Relaxed structures: P212121 KAs(001) on P42/mnm FeF2(110)

1 cell of KAs(001) on 2 of FeF2(110), with [100] along [1-10]; the film is strained by +2.0% and +0.4% in the plane and −0.9% along its normal. The learned potential PET-MAD placed the film on the substrate, for up to three pairs of terminations. DFT then relaxed up to 6 Å on each side of the interface, with the rest of the substrate held and the rest of the film rigid, and the same atoms of each slab alone.

The interface (16 As, 56 F, 28 Fe and 16 K atoms), relaxed in r2SCAN+rVV10:
116
Lattice="0 6.5312 0 -6.6611 0 0 0 0 60.48" pbc="T T F"
F -6.644 3.262 7.556
F -3.314 3.262 7.556
Fe -4.981 3.268 8.611
Fe -1.65 3.268 8.611
F -4.988 1.203 8.669
F -1.658 1.203 8.669
F -4.986 5.334 8.661
F -1.655 5.334 8.661
Fe -6.652 0.003 8.867
Fe -3.321 0.003 8.867
F -3.333 3.274 10.049
F -0.003 3.274 10.049
F -6.658 6.526 10.803
F -3.327 6.526 10.803
F -4.997 1.973 12.04
F -1.666 1.973 12.04
Fe -3.332 3.266 11.997
Fe -0.002 3.266 11.997
F -4.997 4.559 12.04
F -1.666 4.559 12.04
Fe -4.994 0 12.083
Fe -1.663 0 12.083
F -3.33 0 13.312
F 0 0 13.312
F -3.33 3.266 13.981
F 0 3.266 13.981
Fe -3.33 0 15.279
Fe 0 0 15.279
F -4.996 1.298 15.279
F -1.665 1.298 15.279
Fe -4.996 3.266 15.279
Fe -1.665 3.266 15.279
F -4.996 5.233 15.279
F -1.665 5.233 15.279
F -3.33 3.266 16.577
F 0 3.266 16.577
F -3.33 0 17.247
F 0 0 17.247
Fe -4.996 0 18.545
Fe -1.665 0 18.545
F -4.996 1.968 18.545
F -1.665 1.968 18.545
Fe -3.33 3.266 18.545
Fe 0 3.266 18.545
F -4.996 4.564 18.545
F -1.665 4.564 18.545
F -3.33 0 19.843
F 0 0 19.843
F -3.33 3.266 20.512
F 0 3.266 20.512
Fe -3.33 0 21.81
Fe 0 0 21.81
F -4.996 1.298 21.81
F -1.665 1.298 21.81
Fe -4.996 3.266 21.81
Fe -1.665 3.266 21.81
F -4.996 5.233 21.81
F -1.665 5.233 21.81
F -3.33 3.266 23.108
F 0 3.266 23.108
F -3.33 0 23.778
F 0 0 23.778
Fe -5.001 0 25.07
F -4.993 1.967 25.092
F -1.663 1.964 25.094
Fe -6.659 3.267 25.082
Fe -3.327 3.268 25.084
F -4.994 4.565 25.081
F -1.663 4.564 25.069
Fe -1.658 6.529 25.067
F -3.327 6.513 26.346
F 0 6.512 26.389
F -6.655 3.294 27.045
F -3.316 3.303 27.053
Fe -3.31 0.027 28.303
Fe -6.647 0.034 28.38
F -4.97 1.258 28.38
Fe -4.984 3.246 28.365
Fe -1.65 3.305 28.405
F -1.661 1.28 28.523
F -1.66 5.316 28.507
F -4.968 5.282 28.563
F -3.306 3.243 29.618
F -6.653 3.287 29.586
K -4.974 4.32 31.23
K -1.65 2.561 31.808
As -5.499 0.837 32.116
As -0.538 5.775 32.969
As -4.681 2.484 33.791
K -3.534 5.845 34.345
As -6.43 4.072 34.639
K -0.015 0.858 35.753
K -3.165 3.072 36.627
As -2.99 6.343 37.782
K -0.149 4.597 38.141
As -1.304 1.38 38.726
As -3.764 4.63 39.442
K -4.919 1.33 40.029
As -2.076 3.093 40.394
K -1.893 6.336 41.545
K -5.219 4.112 42.35
As -5.399 0.847 43.503
K -1.582 2.592 43.865
As -0.42 5.806 44.451
As -4.615 2.553 45.175
K -3.474 5.861 45.756
As -6.305 4.097 46.118
K -6.506 0.849 47.27
K -3.181 3.114 48.092
As -3.005 6.36 49.239
K -0.158 4.631 49.627
As -1.301 1.412 50.139
As -3.775 4.705 50.949
K -4.902 1.56 51.391
As -2.073 3.063 51.822
K -1.769 6.255 52.891

The strained slab of P212121 KAs(001) alone (16 As and 16 K atoms), relaxed in r2SCAN+rVV10:
32
Lattice="0 6.5312 0 -6.6611 0 0 0 0 35.84" pbc="T T F"
K -5.076 4.229 7.009
As -5.406 0.874 8.031
K -1.581 2.384 8.491
As -0.459 5.772 8.897
As -4.644 2.53 9.725
K -3.492 5.835 10.266
As -6.358 4.114 10.618
K -6.515 0.813 11.781
K -3.159 3.075 12.597
As -2.984 6.345 13.753
K -0.143 4.6 14.111
As -1.298 1.383 14.697
As -3.758 4.633 15.412
K -4.913 1.333 15.999
As -2.07 3.096 16.365
K -1.887 6.339 17.516
K -5.213 4.115 18.321
As -5.393 0.849 19.474
K -1.576 2.595 19.835
As -0.414 5.808 20.422
As -4.609 2.555 21.145
K -3.468 5.864 21.727
As -6.299 4.099 22.088
K -6.5 0.851 23.24
K -3.175 3.116 24.062
As -2.998 6.362 25.209
K -0.152 4.634 25.598
As -1.295 1.415 26.11
As -3.769 4.707 26.919
K -4.896 1.563 27.362
As -2.067 3.066 27.793
K -1.763 6.258 28.861
